Relaxed structures from a DFT study of interstitial H in amorphous In-Ga-Zn oxide (In:Ga:Zn = 2:1:3)

They can include metastable forms and reference structures, such as a clean host or a free molecule. Learned potentials proposed many of the starting structures, and made any amorphous part.

A periodic cell (Ga12HIn24O90Zn36, charge +1), relaxed in r2SCAN:
163
Lattice="12.5601 0 0 0 12.5601 0 0 0 12.5601" pbc="T T T"
O 3.139 0.56 0.057
O 12.521 1.406 0.094
In 8.621 2.717 0.311
Zn 10.834 5.242 0.329
O 0.915 11.098 0.331
O 5.559 2.247 0.373
Zn 2.93 8.294 0.444
In 9.187 9.768 0.419
O 8.895 4.956 0.483
Ga 6.077 0.506 0.629
O 7.801 0.811 1.04
In 3.487 2.507 1.027
Zn 12.316 7.889 1.101
O 10.269 11.694 1.058
O 7.106 9.959 1.154
O 10.248 1.778 1.276
In 3.069 11.296 1.313
O 6.709 6.539 1.391
O 1.374 3.233 1.49
O 3.682 4.884 1.531
O 11.956 6.027 1.616
In 1.592 5.407 1.79
O 1.686 7.568 1.75
Zn 12.157 11.268 1.799
O 5.226 11.931 1.792
In 12.2 2.177 2.076
Ga 9.126 0.269 2.176
Ga 7.834 5.238 2.191
Zn 7.408 8.187 2.198
O 8.004 3.366 2.33
O 9.304 8.806 2.268
Zn 5.03 5.945 2.387
O 12.26 9.388 2.426
O 3.411 9.631 2.718
O 2.59 0.069 2.823
Ga 6.434 10.845 2.821
O 4.465 2.321 2.94
O 12.271 0.284 2.96
O 9.064 6.117 3.197
Zn 6.249 3.094 3.257
Zn 10.989 5.687 3.27
O 8.071 11.624 3.307
Zn 4.349 0.409 3.448
O 11.476 3.69 3.445
Ga 10.729 8.908 3.403
In 1.576 9.019 3.471
O 6.324 5.03 3.642
Zn 9.499 3.098 3.721
O 6.502 9.168 3.708
O 9.472 1.132 3.814
Zn 3.135 3.367 3.894
O 1.8 4.851 3.91
O 4.289 6.861 4.019
Zn 4.587 8.832 4.08
O 11.202 7.363 4.265
Zn 10.834 12.417 4.271
O 10.577 10.455 4.439
O 5.588 11.879 4.367
In 1.285 0.084 4.466
Zn 8.674 10.245 4.692
O 1.044 10.582 4.699
O 1.799 2.117 4.781
O 7.028 2.444 4.911
Zn 2.599 6.298 4.883
In 7.372 0.355 5.079
In 0.36 3.697 5.119
In 8.639 6.406 5.188
O 9.319 4.305 5.305
O 1.709 7.931 5.313
In 5.298 5.592 5.474
O 4.169 3.726 5.559
O 8.762 8.513 5.656
Zn 12.401 7.457 5.764
H 2.5 11.129 5.76
O 11.988 12.464 5.818
Zn 12.092 10.486 5.918
O 2.903 12.006 5.965
O 4.694 9.341 6.054
O 7.563 11.013 6.149
O 12.424 5.565 6.218
Zn 4.904 11.569 6.238
Zn 8.385 2.848 6.271
O 6.817 6.745 6.273
Zn 5.647 2.726 6.354
O 11.543 2.772 6.448
In 6.768 8.931 6.375
Zn 2.901 2.371 6.483
O 8.834 0.949 6.571
O 5.801 0.872 6.661
Zn 10.722 1.04 6.707
O 3.445 6.297 6.81
O 11.667 8.87 6.917
O 1.458 3.522 7.067
In 10.638 4.581 7.059
O 9.434 6.299 7.219
In 3.077 8.432 7.214
Zn 9.867 8.245 7.296
O 5.973 4.436 7.505
O 1.84 10.033 7.745
Zn 8.303 11.892 7.719
In 1.357 5.417 7.842
O 8.788 3.609 8.025
O 3.17 1.511 8.122
Zn 4.32 5.004 8.198
In 2.502 12.027 8.16
In 7.746 5.485 8.324
O 4.686 11.567 8.277
O 0.514 0.208 8.372
In 0.222 2.366 8.352
Zn 0.35 9.032 8.434
O 7.143 9.408 8.375
O 10.128 11.391 8.407
Zn 5.608 0.77 8.571
O 1.265 7.282 8.704
O 10.796 1.529 8.805
O 11.957 4.441 8.797
Zn 5.427 10.033 9.064
O 7.551 0.435 9.152
O 9.482 8.426 9.242
O 3.922 8.688 9.168
Ga 11.498 12.398 9.199
O 2.846 4.748 9.283
In 8.852 2.093 9.501
Zn 3.091 2.749 9.718
O 6.746 6.762 9.7
Ga 10.077 10.109 9.695
O 11.89 9.772 9.868
Ga 7.649 8.484 9.977
O 4.973 1.883 10.086
O 9.159 5.466 10.088
O 1.18 2.131 10.239
Ga 10.926 4.952 10.232
O 2.684 11.73 10.299
Zn 4.949 7.488 10.371
Zn 2.975 9.777 10.542
In 1.397 6.83 10.749
O 6.064 9.138 10.764
Zn 7.891 12.226 10.93
Zn 4.262 0.212 10.978
O 7.671 3.074 11.014
O 11.734 6.471 10.975
Zn 10.272 7.633 10.975
O 8.888 10.557 11.031
O 11.79 12.042 11.014
O 9.36 1.044 11.322
Ga 5.821 3.048 11.257
O 1.437 8.822 11.424
In 1.293 0.269 11.486
O 5.679 4.865 11.491
In 7.576 5.861 11.618
O 3.524 7.02 11.574
Ga 12.543 10.002 11.608
O 6.021 12.065 11.617
O 3.134 3.308 11.697
O 11.27 3.804 11.664
O 8.469 7.869 11.692
In 0.843 3.396 11.863
Zn 3.758 5.149 12.052
O 1.405 5.378 12.196
Ga 10.83 0.572 12.327
O 11.186 8.963 12.407
O 3.815 9.939 12.424
Zn 5.769 10.129 12.355

A periodic cell (Ga12HIn24O90Zn36, charge +1), relaxed in HSE06:
163
Lattice="12.5601 0 0 0 12.5601 0 0 0 12.5601" pbc="T T T"
O 3.129 0.56 0.073
O 12.527 1.397 0.099
In 8.647 2.736 0.311
Zn 10.858 5.277 0.292
O 0.917 11.097 0.326
O 5.54 2.232 0.374
Zn 2.929 8.291 0.45
In 9.198 9.794 0.432
O 8.903 4.968 0.476
Ga 6.092 0.507 0.63
O 7.809 0.835 1.035
In 3.482 2.517 1.021
Zn 12.321 7.891 1.121
O 7.122 9.98 1.147
O 10.272 11.711 1.066
O 10.26 1.793 1.258
In 3.082 11.294 1.315
O 6.717 6.547 1.402
O 1.367 3.229 1.486
O 3.665 4.889 1.52
O 11.963 6.024 1.625
In 1.586 5.401 1.788
O 1.686 7.559 1.758
Zn 12.167 11.277 1.796
O 5.239 11.937 1.793
In 12.199 2.179 2.075
Ga 9.127 0.292 2.172
Ga 7.841 5.245 2.184
Zn 7.412 8.207 2.186
O 8.019 3.378 2.317
O 9.314 8.813 2.26
Zn 5.028 5.937 2.368
O 12.264 9.394 2.437
O 3.397 9.62 2.707
O 2.593 0.03 2.838
Ga 6.446 10.862 2.823
O 4.45 2.33 2.932
O 12.291 0.296 2.956
Zn 6.263 3.077 3.24
O 9.058 6.105 3.215
Zn 10.989 5.692 3.267
O 8.067 11.655 3.319
Zn 4.349 0.416 3.432
Ga 10.729 8.911 3.405
O 11.497 3.685 3.451
In 1.573 9.032 3.47
O 6.306 5.004 3.61
Zn 9.516 3.109 3.713
O 6.496 9.187 3.691
O 9.51 1.146 3.788
Zn 3.129 3.364 3.914
O 1.794 4.849 3.912
O 4.289 6.85 4.012
Zn 4.59 8.825 4.064
O 11.199 7.369 4.263
Zn 10.848 12.42 4.26
O 10.574 10.456 4.433
O 5.585 11.893 4.37
In 1.284 0.084 4.465
Zn 8.678 10.26 4.707
O 1.053 10.588 4.702
O 1.791 2.114 4.796
O 7.037 2.43 4.902
Zn 2.597 6.305 4.878
In 7.35 0.35 5.096
In 0.36 3.697 5.131
In 8.639 6.409 5.195
O 9.329 4.311 5.312
O 1.706 7.941 5.292
In 5.313 5.585 5.425
O 4.165 3.745 5.58
O 8.765 8.512 5.658
Zn 12.405 7.452 5.757
H 2.47 11.137 5.766
O 11.993 12.465 5.808
Zn 12.091 10.482 5.908
O 4.696 9.339 6.044
O 2.882 12.002 5.984
O 12.435 5.562 6.234
O 6.796 6.771 6.176
O 7.56 11.011 6.158
Zn 4.884 11.586 6.239
Zn 5.659 2.739 6.335
Zn 8.414 2.834 6.258
In 6.766 8.927 6.351
O 8.855 0.932 6.531
Zn 2.876 2.366 6.502
O 11.541 2.79 6.456
O 5.804 0.888 6.668
Zn 10.746 1.049 6.711
O 3.402 6.326 6.816
O 11.669 8.863 6.918
O 1.438 3.518 7.089
In 10.642 4.59 7.059
O 9.406 6.284 7.227
In 3.092 8.458 7.195
Zn 9.863 8.239 7.3
O 6.008 4.464 7.47
Zn 8.332 11.916 7.707
O 1.843 10.018 7.766
In 1.376 5.414 7.853
O 8.793 3.58 8.028
O 3.184 1.496 8.127
Zn 4.333 5.026 8.133
In 2.495 12.027 8.173
O 4.678 11.561 8.28
O 0.513 0.224 8.367
In 0.206 2.379 8.374
In 7.761 5.441 8.352
Zn 0.346 9.009 8.442
O 7.116 9.343 8.352
O 10.138 11.394 8.427
Zn 5.603 0.763 8.575
O 10.797 1.526 8.805
O 11.932 4.445 8.802
O 1.194 7.234 8.768
Zn 5.423 10.009 9.035
O 7.564 0.44 9.147
O 2.886 4.723 9.242
O 9.473 8.44 9.248
O 3.905 8.684 9.161
Ga 11.508 12.404 9.205
In 8.86 2.086 9.51
Zn 3.093 2.749 9.714
O 6.738 6.729 9.696
Ga 10.076 10.116 9.71
O 11.881 9.758 9.883
Ga 7.632 8.445 9.958
O 4.978 1.883 10.098
O 9.139 5.425 10.089
O 1.175 2.131 10.246
Ga 10.909 4.934 10.239
O 2.677 11.735 10.307
Zn 4.933 7.495 10.371
Zn 2.963 9.776 10.549
In 1.363 6.831 10.789
O 6.064 9.13 10.75
Zn 7.901 12.233 10.928
Zn 4.258 0.222 10.998
O 7.677 3.04 11.03
Zn 10.262 7.663 10.985
O 11.805 12.044 11.012
O 11.673 6.443 11.05
O 8.911 10.572 11.056
O 9.379 1.042 11.313
Ga 5.832 3.036 11.271
O 1.425 8.818 11.437
In 1.296 0.268 11.498
O 5.703 4.85 11.515
In 7.581 5.861 11.622
O 3.508 7.012 11.573
Ga 12.538 10.005 11.615
O 6.028 12.071 11.622
O 3.12 3.308 11.703
O 11.276 3.79 11.661
O 8.447 7.857 11.675
In 0.839 3.386 11.868
Zn 3.766 5.143 12.045
O 1.381 5.366 12.196
Ga 10.837 0.577 12.325
Zn 5.782 10.133 12.338
O 11.182 8.973 12.42
O 3.82 9.94 12.431

A periodic cell (Ga12HIn24O90Zn36, charge -1), relaxed in r2SCAN:
163
Lattice="12.5601 0 0 0 12.5601 0 0 0 12.5601" pbc="T T T"
O 3.143 0.627 0.028
O 12.527 1.373 0.193
In 8.656 2.715 0.276
Zn 10.771 5.328 0.269
O 0.917 11.073 0.338
O 5.642 2.286 0.414
O 8.866 5.003 0.443
Zn 2.931 8.329 0.405
In 9.164 9.792 0.424
Ga 6.089 0.535 0.621
O 7.842 0.761 0.981
In 3.522 2.619 0.951
Zn 12.314 7.87 1.032
O 10.243 11.664 1.083
O 7.071 9.996 1.153
O 10.275 1.771 1.339
O 1.423 3.256 1.338
O 6.723 6.633 1.323
In 3.088 11.334 1.293
O 3.697 4.99 1.4
O 11.977 6.013 1.55
In 1.623 5.4 1.732
O 1.683 7.557 1.66
Zn 12.136 11.168 1.811
O 5.214 11.993 1.801
Ga 7.822 5.264 2.125
Ga 9.142 0.315 2.199
Zn 7.371 8.242 2.203
In 12.435 2.083 2.285
O 8.032 3.366 2.273
Zn 5.026 6.033 2.265
O 9.27 8.826 2.277
O 12.219 9.279 2.414
O 3.399 9.606 2.631
O 2.59 0.002 2.847
Ga 6.401 10.913 2.828
O 4.413 2.433 2.857
O 12.231 0.118 2.966
Zn 6.235 3.1 3.129
O 9.061 6.12 3.136
Zn 10.98 5.67 3.185
O 8.029 11.685 3.31
O 11.431 3.732 3.37
O 6.341 5.049 3.43
Ga 10.694 8.884 3.42
In 1.574 8.995 3.418
Zn 4.299 0.553 3.474
Zn 9.516 3.113 3.669
O 6.485 9.239 3.726
O 1.81 4.871 3.842
O 9.465 1.144 3.863
O 4.327 6.939 3.93
Zn 4.55 8.906 4.047
O 1.242 2.127 4.076
Zn 3.042 3.237 4.077
O 11.066 7.308 4.318
Zn 10.841 12.426 4.312
O 10.586 10.446 4.42
O 5.525 11.953 4.386
In 1.307 12.543 4.52
O 0.956 10.511 4.631
Zn 8.695 10.335 4.67
O 6.971 2.495 4.843
Zn 2.691 6.242 4.856
In 7.32 0.416 5.107
H 3.727 1.819 5.077
In 0.308 3.727 5.051
In 8.822 6.498 5.149
O 1.685 7.87 5.208
O 9.333 4.327 5.292
In 5.491 5.71 5.264
O 4.238 4.105 5.457
O 8.787 8.603 5.648
Zn 12.406 7.431 5.728
Zn 12.107 10.469 5.942
O 11.945 12.437 5.889
O 4.65 9.394 6.005
O 7.596 11.086 6.124
O 2.744 12.436 6.105
Zn 5.496 2.817 6.184
Zn 8.306 2.925 6.244
O 12.423 5.544 6.212
O 6.909 6.843 6.158
Zn 4.644 11.757 6.173
In 6.751 9.03 6.281
Zn 2.969 1.912 6.494
O 11.595 2.769 6.478
O 8.796 1.032 6.593
O 5.757 1.002 6.685
Zn 10.701 1.086 6.744
O 1.597 3.421 6.803
O 3.32 6.39 6.804
O 11.665 8.834 6.896
In 10.651 4.545 7.077
In 3.026 8.492 7.119
O 9.487 6.323 7.209
Zn 9.853 8.291 7.289
O 6.067 4.484 7.424
In 1.423 5.355 7.728
O 1.737 9.992 7.732
Zn 8.329 11.921 7.704
Zn 4.321 4.992 7.909
O 8.807 3.643 8.011
O 4.62 11.637 8.223
In 2.389 11.965 8.165
O 2.768 1.561 8.323
In 0.435 2.309 8.299
In 7.756 5.525 8.276
O 7.106 9.472 8.306
O 10.118 11.437 8.439
O 0.438 0.169 8.487
Zn 0.296 8.945 8.456
Zn 5.728 0.752 8.568
O 1.138 7.184 8.709
O 10.802 1.62 8.825
O 12.023 4.418 8.8
Zn 5.379 10.083 8.969
O 2.912 4.719 9.116
O 3.885 8.735 9.093
O 7.61 0.422 9.171
O 9.448 8.483 9.214
Ga 11.405 12.5 9.291
In 8.845 2.139 9.508
O 6.75 6.838 9.616
Ga 10.062 10.152 9.714
Zn 3.114 2.822 9.757
Ga 7.615 8.549 9.913
O 11.848 9.725 9.882
O 5.029 1.831 10.014
O 9.159 5.523 10.037
Ga 10.908 4.95 10.17
Zn 4.94 7.518 10.252
O 2.655 11.709 10.31
O 1.166 2.193 10.363
Zn 2.955 9.761 10.523
In 1.367 6.797 10.719
O 6.03 9.194 10.696
Zn 4.247 0.238 10.921
Zn 10.259 7.671 10.927
O 7.62 3.026 11.011
O 8.869 10.594 11.041
Zn 7.91 12.292 10.99
O 11.666 6.432 11.057
O 11.767 12.026 11.069
O 9.425 1.064 11.326
Ga 5.706 3.097 11.262
O 1.403 8.805 11.396
In 1.285 0.284 11.498
O 5.776 4.958 11.463
O 3.505 7.087 11.477
O 3.631 3.376 11.568
O 11.077 3.791 11.633
In 7.587 5.948 11.584
O 8.453 7.934 11.645
Ga 12.528 10.018 11.6
O 6.01 12.088 11.611
In 0.566 3.376 11.913
Zn 3.839 5.261 11.968
O 1.451 5.266 12.072
Zn 5.773 10.157 12.311
Ga 10.832 0.569 12.43
O 11.16 8.974 12.395
O 3.813 9.97 12.392

A periodic cell (Ga12HIn24O90Zn36, charge -1), relaxed in HSE06:
163
Lattice="12.5601 0 0 0 12.5601 0 0 0 12.5601" pbc="T T T"
O 3.136 0.627 0.044
O 12.534 1.373 0.205
In 8.672 2.717 0.276
Zn 10.777 5.338 0.258
O 0.919 11.074 0.338
O 5.625 2.271 0.429
O 8.867 5.008 0.437
Zn 2.924 8.331 0.402
In 9.176 9.814 0.434
Ga 6.096 0.528 0.619
O 7.844 0.769 0.98
In 3.517 2.627 0.952
Zn 12.31 7.868 1.045
O 7.09 10.015 1.141
O 10.248 11.677 1.091
O 10.279 1.78 1.327
O 1.421 3.256 1.338
O 6.73 6.641 1.333
In 3.098 11.33 1.297
O 3.675 4.991 1.389
O 11.973 6.008 1.561
In 1.616 5.397 1.735
O 1.676 7.548 1.656
Zn 12.144 11.174 1.814
O 5.224 11.992 1.804
Ga 7.827 5.263 2.113
Ga 9.145 0.331 2.193
Zn 5.024 6.029 2.225
Zn 7.373 8.261 2.187
In 12.452 2.088 2.298
O 8.05 3.367 2.259
O 9.279 8.818 2.259
O 12.213 9.279 2.42
O 3.38 9.599 2.624
Ga 6.414 10.926 2.825
O 4.396 2.44 2.861
O 2.595 12.535 2.857
O 12.248 0.132 2.961
Zn 6.254 3.063 3.096
Zn 10.977 5.664 3.189
O 9.052 6.095 3.154
O 8.029 11.704 3.32
O 11.453 3.723 3.381
O 6.32 5.007 3.372
Ga 10.687 8.881 3.419
In 1.563 9.008 3.406
Zn 4.298 0.554 3.458
Zn 9.532 3.112 3.663
O 6.475 9.257 3.703
O 9.49 1.146 3.844
O 1.809 4.869 3.846
O 4.327 6.921 3.905
Zn 4.548 8.892 4.032
O 1.252 2.126 4.1
Zn 3.054 3.257 4.098
O 11.048 7.308 4.32
Zn 10.855 12.422 4.299
O 10.575 10.442 4.409
O 5.529 11.979 4.395
In 1.31 12.542 4.519
O 0.948 10.523 4.611
Zn 8.694 10.345 4.691
O 6.975 2.481 4.83
Zn 2.686 6.259 4.854
In 7.319 0.412 5.112
H 3.778 1.871 5.134
In 0.313 3.722 5.068
In 5.527 5.703 5.176
In 8.836 6.498 5.157
O 1.664 7.883 5.165
O 9.345 4.324 5.298
O 4.235 4.165 5.522
Zn 12.405 7.421 5.718
O 8.785 8.6 5.654
Zn 12.104 10.463 5.926
O 11.944 12.432 5.879
O 4.658 9.325 5.993
O 6.907 6.845 6.062
O 7.588 11.084 6.135
O 2.728 12.45 6.111
Zn 5.523 2.834 6.176
Zn 8.327 2.912 6.236
O 12.421 5.538 6.225
Zn 4.65 11.868 6.19
In 6.748 9.013 6.261
Zn 2.922 1.921 6.51
O 11.595 2.78 6.487
O 8.819 1.019 6.556
O 5.786 1.022 6.705
Zn 10.727 1.089 6.755
O 1.571 3.422 6.831
O 3.219 6.421 6.816
O 11.667 8.827 6.895
In 10.65 4.543 7.08
In 3.035 8.514 7.111
O 9.461 6.305 7.218
Zn 9.853 8.278 7.294
O 6.097 4.485 7.414
O 1.743 9.989 7.743
Zn 8.357 11.95 7.691
Zn 4.289 4.975 7.762
In 1.408 5.362 7.756
O 8.819 3.616 8.017
O 4.617 11.642 8.225
In 2.381 11.972 8.172
O 2.766 1.549 8.341
In 0.43 2.315 8.323
In 7.759 5.478 8.297
O 7.078 9.401 8.281
O 0.433 0.183 8.473
Zn 0.294 8.935 8.46
O 10.124 11.444 8.46
Zn 5.737 0.756 8.588
O 10.804 1.617 8.834
O 12.001 4.418 8.806
O 1.07 7.152 8.77
Zn 5.377 10.066 8.935
O 2.942 4.698 9.062
O 3.871 8.743 9.092
O 7.628 0.432 9.17
O 9.44 8.498 9.217
Ga 11.416 12.504 9.301
In 8.857 2.138 9.524
O 6.743 6.803 9.616
Ga 10.058 10.158 9.725
Zn 3.122 2.837 9.751
Ga 7.6 8.508 9.894
O 11.841 9.728 9.892
O 5.033 1.832 10.033
O 9.142 5.482 10.037
Ga 10.898 4.947 10.179
Zn 4.926 7.524 10.24
O 2.642 11.718 10.316
O 1.161 2.194 10.377
Zn 2.947 9.769 10.531
O 6.034 9.187 10.679
In 1.345 6.803 10.757
Zn 4.237 0.247 10.935
Zn 10.255 7.7 10.937
O 7.624 2.995 11.029
Zn 7.921 12.298 10.989
O 11.625 6.426 11.089
O 8.894 10.609 11.066
O 11.786 12.037 11.073
O 9.442 1.065 11.327
Ga 5.71 3.089 11.283
O 1.395 8.808 11.405
In 1.289 0.289 11.518
O 5.8 4.942 11.503
O 3.493 7.08 11.472
O 3.634 3.374 11.576
O 11.087 3.789 11.635
In 7.597 5.941 11.579
O 8.438 7.921 11.627
Ga 12.525 10.025 11.604
O 6.014 12.093 11.612
In 0.56 3.369 11.921
Zn 3.851 5.258 11.962
O 1.422 5.26 12.076
Zn 5.786 10.158 12.292
Ga 10.841 0.577 12.436
O 11.159 8.985 12.401
O 3.818 9.973 12.4

A periodic cell (Ga12HIn24O90Zn36, charge +1), relaxed in r2SCAN:
163
Lattice="12.5601 0 0 0 12.5601 0 0 0 12.5601" pbc="T T T"
O 3.142 0.579 0.085
O 0.013 1.394 0.177
O 0.947 11.056 0.303
O 5.592 2.258 0.45
In 8.647 2.662 0.356
Zn 2.912 8.291 0.376
In 9.211 9.746 0.413
O 8.863 4.904 0.532
Zn 10.779 5.096 0.454
Ga 6.089 0.503 0.683
In 3.5 2.55 1.037
O 7.828 0.764 1.067
Zn 12.325 7.862 1.068
O 10.277 11.656 1.057
O 7.106 9.917 1.155
In 3.084 11.281 1.299
O 10.297 1.754 1.353
O 1.406 3.275 1.431
O 6.723 6.519 1.389
O 3.689 4.887 1.47
O 11.936 6.019 1.59
O 1.691 7.572 1.707
In 1.602 5.423 1.752
Zn 12.178 11.21 1.77
O 5.243 11.924 1.847
Ga 9.179 0.243 2.195
In 12.412 2.093 2.249
Ga 7.8 5.187 2.232
Zn 7.446 8.157 2.216
Zn 5.023 5.923 2.335
O 9.325 8.79 2.261
O 7.976 3.315 2.367
O 12.268 9.342 2.413
O 3.408 9.609 2.68
Ga 6.452 10.813 2.809
O 2.588 12.547 2.832
O 12.269 0.142 2.97
O 4.396 2.317 2.979
O 9.014 6.125 3.205
Zn 6.199 3.045 3.268
Zn 10.953 5.688 3.256
O 8.075 11.584 3.312
O 11.4 3.713 3.383
Ga 10.746 8.88 3.404
Zn 4.31 0.406 3.499
In 1.577 9.034 3.467
O 6.268 4.985 3.628
Zn 9.515 3.056 3.691
O 6.487 9.155 3.721
O 9.456 1.077 3.875
O 1.754 4.861 3.876
O 4.224 6.84 3.928
Zn 2.979 3.262 3.955
Zn 4.571 8.77 3.989
O 1.317 2.146 4.168
O 11.197 7.332 4.266
Zn 10.878 12.381 4.292
In 1.347 0.026 4.536
O 10.621 10.415 4.452
O 5.572 11.912 4.46
Zn 8.739 10.24 4.716
O 1.075 10.554 4.739
Zn 2.537 6.294 4.819
O 7.023 2.402 4.923
In 7.424 0.321 5.052
In 0.25 3.695 5.075
In 8.589 6.389 5.201
O 9.297 4.297 5.305
O 1.683 7.916 5.309
In 5.207 5.628 5.415
O 4.116 3.644 5.573
O 8.772 8.498 5.651
Zn 12.38 7.443 5.773
O 3.034 0.204 5.937
O 11.983 12.437 5.87
O 4.608 9.302 5.975
Zn 12.137 10.464 5.952
Zn 4.524 11.295 6.03
O 6.727 6.814 6.118
O 7.609 11.016 6.136
O 12.4 5.537 6.219
Zn 8.45 2.818 6.262
In 6.745 8.959 6.284
Zn 5.781 2.977 6.351
H 4.919 0.82 6.531
O 11.476 2.765 6.457
O 8.793 0.936 6.619
Zn 3.004 2.203 6.556
Zn 10.701 1.002 6.737
O 3.455 6.261 6.738
O 5.797 1.115 6.827
O 1.486 3.38 6.918
O 11.663 8.845 6.937
In 10.605 4.576 7.078
O 9.377 6.284 7.241
In 2.99 8.402 7.189
Zn 9.845 8.244 7.295
O 5.983 4.544 7.54
O 1.845 10.09 7.717
Zn 8.306 11.841 7.748
In 1.356 5.332 7.752
O 8.771 3.582 8.061
O 4.696 11.556 8.068
In 2.511 12.076 8.106
Zn 4.293 5.046 8.191
O 3.229 1.535 8.318
In 0.226 2.35 8.338
O 7.138 9.38 8.305
O 0.528 0.218 8.385
In 7.785 5.451 8.437
Zn 0.37 9.033 8.428
O 10.139 11.393 8.421
O 1.358 7.286 8.541
Zn 5.609 0.685 8.722
O 10.797 1.51 8.814
O 11.992 4.404 8.766
Zn 5.425 10.038 8.947
O 3.934 8.707 9.107
O 7.557 0.381 9.191
O 2.791 4.766 9.241
O 9.485 8.444 9.239
Ga 11.519 12.388 9.223
In 8.87 2.056 9.535
O 6.774 6.779 9.735
Ga 10.105 10.11 9.708
Zn 3.098 2.762 9.798
O 11.931 9.844 9.839
Ga 7.665 8.513 9.953
O 9.215 5.492 10.146
O 5.047 1.866 10.177
Ga 11.005 4.992 10.223
O 1.139 2.147 10.264
Zn 4.976 7.538 10.328
O 2.735 11.76 10.275
Zn 3.004 9.813 10.495
In 1.468 6.807 10.623
O 11.84 6.576 10.677
O 6.081 9.2 10.701
Zn 4.265 0.238 11.042
O 7.716 3.053 11.049
Zn 10.289 7.588 10.956
O 8.896 10.543 11.031
O 11.812 12.075 11.038
Zn 7.92 12.224 11
Ga 5.876 3.045 11.321
O 1.482 8.806 11.33
O 9.399 1.037 11.37
In 1.304 0.278 11.483
O 5.722 4.863 11.512
O 3.559 7.023 11.507
Ga 0.028 9.969 11.584
O 3.17 3.33 11.685
O 11.288 3.851 11.659
In 7.585 5.898 11.688
O 8.497 7.877 11.698
O 6.036 12.07 11.665
In 0.837 3.409 11.885
Zn 3.786 5.168 12.023
O 1.4 5.412 12.143
Zn 5.788 10.121 12.338
Ga 10.882 0.587 12.393
O 11.215 8.936 12.367
O 3.833 9.936 12.396

A periodic cell (Ga12HIn24O90Zn36, charge +1), relaxed in HSE06:
163
Lattice="12.5601 0 0 0 12.5601 0 0 0 12.5601" pbc="T T T"
O 3.13 0.58 0.098
O 0.011 1.393 0.185
O 0.947 11.059 0.298
O 5.576 2.24 0.435
In 8.64 2.664 0.363
Zn 10.778 5.085 0.45
Zn 2.909 8.289 0.376
In 9.222 9.756 0.419
O 8.86 4.897 0.529
Ga 6.092 0.498 0.673
In 3.501 2.555 1.028
O 7.826 0.771 1.06
Zn 12.328 7.857 1.081
O 7.123 9.934 1.141
O 10.28 11.67 1.064
O 10.293 1.769 1.342
In 3.091 11.279 1.305
O 1.405 3.271 1.431
O 6.731 6.518 1.4
O 3.681 4.888 1.467
O 11.935 6.008 1.586
In 1.603 5.42 1.745
O 1.689 7.562 1.711
Zn 12.189 11.223 1.773
O 5.251 11.924 1.842
Ga 9.177 0.257 2.187
In 12.409 2.101 2.245
Ga 7.803 5.19 2.235
Zn 7.442 8.173 2.198
O 9.332 8.786 2.249
Zn 5.024 5.919 2.33
O 7.977 3.322 2.364
O 12.273 9.348 2.412
O 3.39 9.603 2.681
Ga 6.463 10.823 2.797
O 2.595 12.514 2.849
O 12.284 0.164 2.966
O 4.39 2.323 2.966
O 9.02 6.1 3.226
Zn 6.205 3.044 3.279
Zn 10.964 5.694 3.258
O 8.072 11.598 3.311
O 11.418 3.703 3.392
Ga 10.749 8.886 3.395
Zn 4.312 0.413 3.492
In 1.571 9.041 3.468
O 6.26 4.978 3.623
Zn 9.525 3.057 3.688
O 6.481 9.171 3.696
O 9.467 1.078 3.856
Zn 2.98 3.28 3.947
O 1.743 4.873 3.87
O 4.224 6.843 3.916
Zn 4.571 8.777 3.991
O 1.343 2.146 4.211
O 11.218 7.346 4.249
Zn 10.889 12.381 4.278
O 10.603 10.415 4.437
In 1.353 0.022 4.54
O 5.58 11.929 4.459
Zn 8.726 10.231 4.716
O 1.05 10.561 4.72
Zn 2.538 6.303 4.817
O 7.013 2.379 4.934
In 7.426 0.31 5.044
In 0.257 3.693 5.083
In 8.58 6.376 5.208
O 9.292 4.288 5.315
O 1.685 7.929 5.298
In 5.205 5.641 5.391
O 4.104 3.671 5.577
O 8.77 8.483 5.652
Zn 12.388 7.44 5.765
Zn 12.116 10.463 5.934
O 11.978 12.437 5.86
O 3.027 0.193 5.952
O 4.622 9.313 5.982
Zn 4.551 11.315 6.046
O 6.717 6.827 6.055
O 7.604 11.01 6.14
O 12.392 5.535 6.227
Zn 8.448 2.802 6.263
Zn 5.759 2.981 6.342
In 6.75 8.946 6.284
Zn 2.963 2.202 6.55
O 11.479 2.776 6.459
H 4.866 0.847 6.603
O 8.808 0.918 6.582
Zn 10.72 1.014 6.74
O 3.476 6.301 6.719
O 5.756 1.134 6.85
O 1.463 3.396 6.932
O 11.664 8.84 6.936
In 10.598 4.567 7.072
O 9.355 6.262 7.245
In 3.005 8.412 7.189
Zn 9.846 8.227 7.297
O 5.997 4.559 7.518
O 1.865 10.084 7.735
Zn 8.343 11.86 7.729
In 1.312 5.326 7.786
O 8.767 3.559 8.066
Zn 4.278 5.06 8.127
O 4.699 11.565 8.096
In 2.508 12.081 8.117
O 3.168 1.54 8.315
In 0.234 2.347 8.348
O 7.121 9.326 8.296
O 0.521 0.224 8.379
Zn 0.373 9.033 8.425
O 10.152 11.395 8.439
In 7.788 5.416 8.452
O 1.355 7.269 8.566
Zn 5.655 0.675 8.739
O 10.802 1.516 8.815
O 11.975 4.403 8.762
Zn 5.429 10.02 8.935
O 3.932 8.71 9.111
O 7.592 0.386 9.188
O 2.797 4.752 9.204
O 9.483 8.456 9.242
Ga 11.524 12.4 9.232
In 8.887 2.058 9.551
O 6.778 6.75 9.736
Ga 10.11 10.115 9.72
Zn 3.087 2.773 9.79
Ga 7.662 8.475 9.943
O 11.931 9.832 9.853
O 9.206 5.452 10.147
O 5.04 1.864 10.168
Ga 11.003 4.989 10.224
O 1.124 2.148 10.279
Zn 4.973 7.545 10.334
O 2.717 11.768 10.283
Zn 2.994 9.819 10.502
In 1.456 6.815 10.642
O 11.831 6.569 10.684
O 6.097 9.186 10.699
Zn 10.301 7.61 10.959
O 11.822 12.082 11.038
Zn 7.936 12.226 11.001
Zn 4.249 0.25 11.051
O 7.713 3.017 11.062
O 8.924 10.552 11.054
Ga 5.874 3.034 11.318
O 1.478 8.804 11.341
O 9.413 1.04 11.369
In 1.3 0.281 11.498
O 5.744 4.849 11.524
O 3.552 7.016 11.505
Ga 0.029 9.97 11.591
O 3.169 3.329 11.686
O 11.307 3.856 11.654
In 7.597 5.888 11.684
O 8.497 7.859 11.686
O 6.037 12.076 11.655
In 0.842 3.41 11.89
Zn 3.8 5.165 12.022
O 1.395 5.407 12.138
Zn 5.796 10.128 12.322
Ga 10.884 0.593 12.395
O 11.217 8.939 12.374
O 3.836 9.94 12.407
